Relaxed point defects in Sr3GeO (Pnma)

Each is one defect in a periodic cell, named by the atoms that it adds and removes. Nearby atoms may have rearranged, and its site needn't be the most stable one. Unless it was free, the lattice is the bulk crystal's, which may come from another functional.

Sr in place of one Ge atom (Ge11O12Sr37, charge +2, atomic moments summing to 0.5 μB), loosely relaxed in r2SCAN:
60
Lattice="7.1484 0 -7.1358 0 10.108 -7.1358 7.1484 10.108 7.1358" pbc="T T T"
Sr 5.581 9.803 -12.258
Ge 7.27 7.58 -10.727
Sr 8.635 10.337 -9.22
Sr 5.109 10.351 -8.738
Sr 7.163 7.585 -7.539
O 7.141 5.051 -7.158
O 7.085 10.097 -7.164
Ge 3.674 7.567 -7.101
O 0.007 10.094 -7.13
Ge 10.812 17.506 -7.117
Sr 10.754 12.962 -7.018
Sr 7.097 2.508 -6.775
Sr 6.907 12.625 -6.823
Sr 9.078 5.294 -5.593
Sr 2.007 9.912 -5.584
Sr 1.957 5.33 -5.489
Sr 9.021 9.823 -5.49
Sr 8.866 15.56 -5.297
Sr 5.522 5.38 -5.199
Sr 5.496 9.729 -5.197
Sr 12.725 15.533 -5.123
Sr 3.664 2.5 -4.001
Sr 3.66 12.65 -3.973
Ge 6.999 2.552 -3.562
O 3.555 5.037 -3.593
Ge 7.247 7.589 -3.602
O 3.569 10.093 -3.592
Ge 7.148 12.657 -3.608
O 10.708 10.068 -3.522
Sr 10.81 12.59 -3.501
O 10.721 15.17 -3.538
Ge 7.206 17.663 -3.52
Sr 10.605 7.585 -3.265
Sr 3.439 7.573 -3.206
Sr 10.673 17.688 -3.148
Sr 8.638 4.924 -2.102
Sr 1.6 4.693 -1.982
Sr 8.719 10.32 -1.988
Sr 5.486 15.202 -1.915
Sr 8.867 14.884 -1.849
Sr 5.147 4.771 -1.689
Sr 12.335 10.181 -1.553
Sr 5.202 10.293 -1.648
Sr 12.378 14.97 -1.593
Sr 7.081 7.571 -0.409
Sr 7.257 17.704 -0.28
Ge 3.437 2.539 -0.058
Ge 10.667 12.574 -0.076
O 7.122 5.049 -0.033
Ge 3.65 7.621 -0.002
O 7.204 10.044 -0.016
O 7.179 15.152 0.008
Sr 7.377 12.596 0.348
Sr 9.148 9.73 1.57
Sr 5.389 5.419 1.785
Sr 5.564 9.819 1.982
O 3.565 5.072 3.505
O 10.699 10.081 3.542
Ge 6.965 12.638 3.527
Sr 8.697 10.448 5.094

Sr in place of one Ge atom (Ge11O12Sr37, charge +4), relaxed in r2SCAN:
60
Lattice="7.1484 0 -7.1358 0 10.108 -7.1358 7.1484 10.108 7.1358" pbc="T T T"
Sr 5.531 9.763 -12.314
Ge 7.257 7.579 -10.744
Ge 7.132 12.66 -10.606
Sr 8.652 10.203 -9.204
Sr 5.136 10.358 -8.778
Sr 7.139 7.568 -7.559
O 7.145 5.057 -7.15
O 7.105 10.115 -7.16
Ge 3.659 7.563 -7.1
O 0.009 10.117 -7.129
Sr 10.766 12.648 -7.141
Ge 10.793 17.54 -7.116
Sr 6.849 12.642 -6.816
Sr 7.1 2.528 -6.711
Sr 9.102 5.322 -5.607
Sr 1.968 9.916 -5.576
Sr 1.964 5.306 -5.512
Sr 8.89 9.78 -5.369
Sr 5.406 9.723 -5.309
Sr 8.929 15.525 -5.333
Sr 5.532 5.416 -5.186
Sr 12.703 15.486 -5.15
Sr 3.723 2.522 -3.989
Sr 3.619 12.654 -4.018
O 3.558 5.033 -3.591
O 10.708 5.089 -3.612
Ge 7.207 7.619 -3.557
O 3.56 10.095 -3.596
O 10.702 10.106 -3.549
Ge 7.053 12.637 -3.549
Sr 10.806 12.624 -3.486
O 10.71 15.173 -3.53
Ge 7.2 17.664 -3.525
Sr 10.621 7.615 -3.254
Sr 3.389 7.537 -3.233
Sr 10.667 17.697 -3.149
Sr 8.657 5.002 -2.07
Sr 1.56 4.661 -2.012
Sr 5.418 10.027 -1.895
Sr 8.82 10.342 -1.894
Sr 8.821 14.922 -1.892
Sr 5.436 15.255 -1.861
Sr 5.148 4.85 -1.667
Sr 12.39 10.212 -1.586
Sr 12.345 14.979 -1.562
Sr 7.158 7.572 -0.314
Sr 7.278 17.715 -0.278
Ge 3.442 2.569 -0.083
Ge 10.688 12.576 -0.066
O 7.119 5.059 -0.002
Ge 3.635 7.761 0.026
O 7.168 10.089 -0.006
O 7.173 15.16 -0.004
Sr 7.424 12.623 0.318
Sr 9.119 9.791 1.633
Sr 5.424 5.418 1.84
Sr 5.557 9.796 1.981
O 10.712 10.106 3.548
Ge 6.919 12.612 3.459
Sr 8.735 10.469 5.128

Sr in place of one Ge atom (Ge11O12Sr37, charge -2), loosely relaxed in r2SCAN:
60
Lattice="7.1484 0 -7.1358 0 10.108 -7.1358 7.1484 10.108 7.1358" pbc="T T T"
Sr 5.546 9.879 -12.295
Ge 7.248 7.585 -10.745
Sr 8.628 10.258 -9.276
Sr 5.141 10.377 -8.731
Sr 7.143 7.588 -7.518
O 7.14 10.106 -7.158
O 7.159 5.078 -7.136
Ge 3.715 7.571 -7.098
Sr 10.642 12.488 -7.128
Ge 10.866 17.738 -7.09
Sr 7.178 2.537 -6.781
Sr 6.952 12.653 -6.795
Sr 9.14 5.337 -5.58
Sr 2 9.859 -5.62
Sr 1.967 5.332 -5.53
Sr 9.022 9.752 -5.411
Sr 9.024 15.487 -5.426
Sr 5.565 5.32 -5.157
Sr 5.512 9.805 -5.202
Sr 12.665 15.437 -5.186
Sr 3.594 12.64 -3.991
Sr 3.632 2.54 -3.941
Sr 10.82 12.651 -3.733
O 3.57 0.006 -3.558
Ge 6.941 2.525 -3.601
O 3.572 5.064 -3.58
Ge 7.235 7.588 -3.579
O 3.553 10.062 -3.642
O 10.729 10.063 -3.493
Ge 7.055 12.616 -3.527
O 10.734 15.224 -3.473
Ge 7.235 17.668 -3.544
Sr 3.484 7.571 -3.228
Sr 10.693 7.582 -3.163
Sr 10.689 17.701 -3.166
Sr 8.662 4.875 -2.059
Sr 1.613 4.757 -1.966
Sr 8.809 10.375 -1.922
Sr 8.778 14.906 -1.932
Sr 5.332 10.206 -1.728
Sr 5.266 14.959 -1.69
Sr 5.141 4.853 -1.611
Sr 12.334 10.333 -1.557
Sr 12.349 14.942 -1.569
Sr 7.137 7.578 -0.35
Sr 7.111 17.699 -0.339
O 0.017 0.013 -0.003
Ge 3.459 2.527 -0.049
O 7.079 5.091 -0.011
Ge 3.646 7.58 -0.009
O 7.258 10.043 0.009
Ge 10.653 12.642 -0.034
O 7.204 15.2 0.003
Sr 7.31 12.625 0.38
Sr 9.153 9.805 1.607
Sr 5.508 5.375 1.939
Sr 5.592 9.846 2.013
O 3.562 5.102 3.508
Ge 7.075 12.679 3.64
Sr 8.721 10.413 5.125

Sr in place of one Ge atom (Ge11O12Sr37, charge +3, atomic moments summing to 0.2 μB), loosely relaxed in r2SCAN:
60
Lattice="7.1484 0 -7.1358 0 10.108 -7.1358 7.1484 10.108 7.1358" pbc="T T T"
Sr 5.526 9.76 -12.312
Ge 7.255 7.585 -10.734
Sr 8.676 10.262 -9.189
Sr 5.147 10.372 -8.779
Sr 7.163 7.572 -7.555
O 7.136 5.056 -7.152
O 7.101 10.106 -7.162
O 7.15 0.004 -7.132
Ge 3.662 7.564 -7.11
Sr 10.834 12.679 -7.092
Ge 10.8 17.59 -7.111
Sr 6.889 12.637 -6.783
Sr 7.097 2.525 -6.742
Sr 9.099 5.305 -5.607
Sr 1.96 9.916 -5.57
Sr 1.966 5.315 -5.52
Sr 8.914 9.794 -5.386
Sr 8.941 15.531 -5.358
Sr 5.409 9.713 -5.307
Sr 5.536 5.417 -5.179
Sr 12.71 15.508 -5.141
Sr 3.703 2.521 -3.987
Sr 3.643 12.652 -3.992
O 3.557 5.034 -3.591
O 10.704 5.1 -3.636
Ge 7.216 7.626 -3.563
O 3.556 10.08 -3.609
Ge 7.093 2.543 -3.507
O 10.699 10.1 -3.54
Ge 7.049 12.637 -3.505
Sr 10.796 12.62 -3.509
O 10.707 15.173 -3.538
Ge 7.206 17.663 -3.532
Sr 3.393 7.543 -3.224
Sr 10.602 7.605 -3.248
Sr 10.661 17.694 -3.158
Sr 8.666 4.938 -2.08
Sr 1.57 4.654 -2.001
Sr 5.381 10.071 -1.875
Sr 8.807 10.346 -1.894
Sr 8.811 14.92 -1.899
Sr 5.411 15.219 -1.868
Sr 5.149 4.818 -1.659
Sr 12.378 10.222 -1.589
Sr 12.346 14.978 -1.577
Sr 7.157 7.57 -0.344
Sr 7.263 17.709 -0.289
Ge 3.437 2.554 -0.075
Ge 10.679 12.59 -0.067
O 7.126 5.059 -0.012
Ge 3.64 7.697 0.024
O 7.155 10.09 -0.002
O 7.164 15.158 -0.002
Sr 7.429 12.623 0.327
Sr 9.11 9.789 1.627
Sr 5.428 5.432 1.832
Sr 5.544 9.782 1.979
O 10.705 10.103 3.548
Ge 6.931 12.616 3.481
Sr 8.741 10.489 5.142

Sr in place of one Ge atom (Ge11O12Sr37, charge +1, atomic moments summing to 0.8 μB), loosely relaxed in r2SCAN:
60
Lattice="7.1484 0 -7.1358 0 10.108 -7.1358 7.1484 10.108 7.1358" pbc="T T T"
Sr 5.573 9.795 -12.258
Ge 7.266 7.582 -10.72
Sr 8.656 10.371 -9.219
Sr 5.118 10.333 -8.714
Sr 7.195 7.59 -7.527
O 7.105 10.099 -7.158
O 7.133 5.053 -7.149
Ge 3.669 7.565 -7.094
Sr 10.8 12.886 -7.134
Ge 10.817 17.544 -7.117
Sr 7.062 2.504 -6.8
Sr 6.96 12.655 -6.804
Sr 2.015 9.944 -5.605
Sr 9.046 5.242 -5.545
Sr 1.948 5.307 -5.484
Sr 9.073 9.865 -5.527
Sr 8.883 15.472 -5.349
Sr 5.508 5.377 -5.203
Sr 5.536 9.743 -5.175
Sr 12.7 15.534 -5.156
Sr 3.663 2.502 -3.992
Sr 3.706 12.647 -3.985
Ge 6.99 2.55 -3.587
O 3.548 5.038 -3.601
Ge 7.248 7.575 -3.599
O 3.567 10.076 -3.633
Sr 10.868 12.592 -3.551
Ge 7.12 12.668 -3.588
O 10.701 10.058 -3.51
O 10.726 15.169 -3.523
Ge 7.217 17.663 -3.513
Sr 3.432 7.578 -3.225
Sr 10.531 7.575 -3.235
Sr 10.631 17.682 -3.166
Sr 1.615 4.717 -1.959
Sr 8.672 4.83 -2.012
Sr 8.692 10.353 -2.002
Sr 8.867 14.856 -1.863
Sr 5.488 15.234 -1.913
Sr 5.138 4.812 -1.677
Sr 5.162 10.249 -1.636
Sr 12.38 15.005 -1.601
Sr 12.298 10.142 -1.533
Sr 7.097 7.576 -0.421
Sr 7.288 17.707 -0.281
Ge 3.426 2.546 -0.069
Ge 10.683 12.6 -0.079
O 7.016 5.112 -0.031
Ge 3.609 7.58 -0.003
O 7.194 10.059 0.002
O 7.196 15.167 0.003
O 7.145 20.199 0
Sr 7.388 12.597 0.385
Sr 9.16 9.749 1.552
Sr 5.371 5.472 1.79
Sr 5.572 9.804 2.008
O 3.557 5.074 3.52
O 10.702 10.082 3.547
Ge 7.003 12.649 3.556
Sr 8.703 10.441 5.099

Sr in place of one Ge atom (Ge11O12Sr37, charge -1, atomic moments summing to 0.9 μB), loosely relaxed in r2SCAN:
60
Lattice="7.1484 0 -7.1358 0 10.108 -7.1358 7.1484 10.108 7.1358" pbc="T T T"
Sr 5.552 9.83 -12.277
Ge 7.263 7.594 -10.714
Sr 8.681 10.328 -9.208
Sr 5.147 10.34 -8.733
Sr 7.173 7.586 -7.518
Sr 10.796 12.65 -7.205
O 7.147 5.067 -7.129
Ge 3.69 7.574 -7.089
O 0.008 10.11 -7.128
O 7.114 10.099 -7.149
Ge 10.849 17.689 -7.095
Sr 7.118 2.525 -6.792
Sr 6.924 12.657 -6.778
Sr 9.122 5.289 -5.57
Sr 1.993 9.908 -5.587
Sr 1.995 5.293 -5.538
Sr 9.045 15.391 -5.453
Sr 9.028 9.832 -5.449
Sr 5.513 9.754 -5.202
Sr 12.691 15.492 -5.154
Sr 5.567 5.348 -5.145
Sr 3.687 12.64 -4.032
Sr 3.667 2.527 -3.933
O 3.571 10.052 -3.652
Sr 10.905 12.636 -3.702
Ge 6.987 2.517 -3.587
O 3.566 5.054 -3.58
Ge 7.247 7.595 -3.577
O 10.712 20.21 -3.561
O 10.715 10.068 -3.497
Ge 7.038 12.637 -3.541
O 10.728 15.208 -3.467
Ge 7.232 17.659 -3.514
Sr 3.426 7.568 -3.244
Sr 10.554 7.586 -3.188
Sr 10.61 17.686 -3.166
Sr 1.59 4.747 -1.975
Sr 8.657 4.791 -2.045
Sr 8.773 10.427 -1.935
Sr 8.788 14.854 -1.929
Sr 5.363 15.163 -1.777
Sr 5.266 10.182 -1.709
Sr 5.119 4.884 -1.597
Sr 12.327 10.236 -1.555
Sr 12.329 14.979 -1.548
Sr 7.196 7.573 -0.375
Sr 7.232 17.706 -0.301
Ge 3.431 2.529 -0.08
O 7.052 5.104 -0.014
Ge 3.632 7.576 -0.004
O 7.219 10.057 0.015
Ge 10.648 12.623 -0.042
O 7.212 15.192 0.016
Sr 7.283 12.622 0.426
Sr 9.146 9.812 1.605
Sr 5.487 5.442 1.905
Sr 5.553 9.771 1.986
O 3.561 5.093 3.514
Ge 7.052 12.651 3.62
Sr 8.726 10.424 5.137
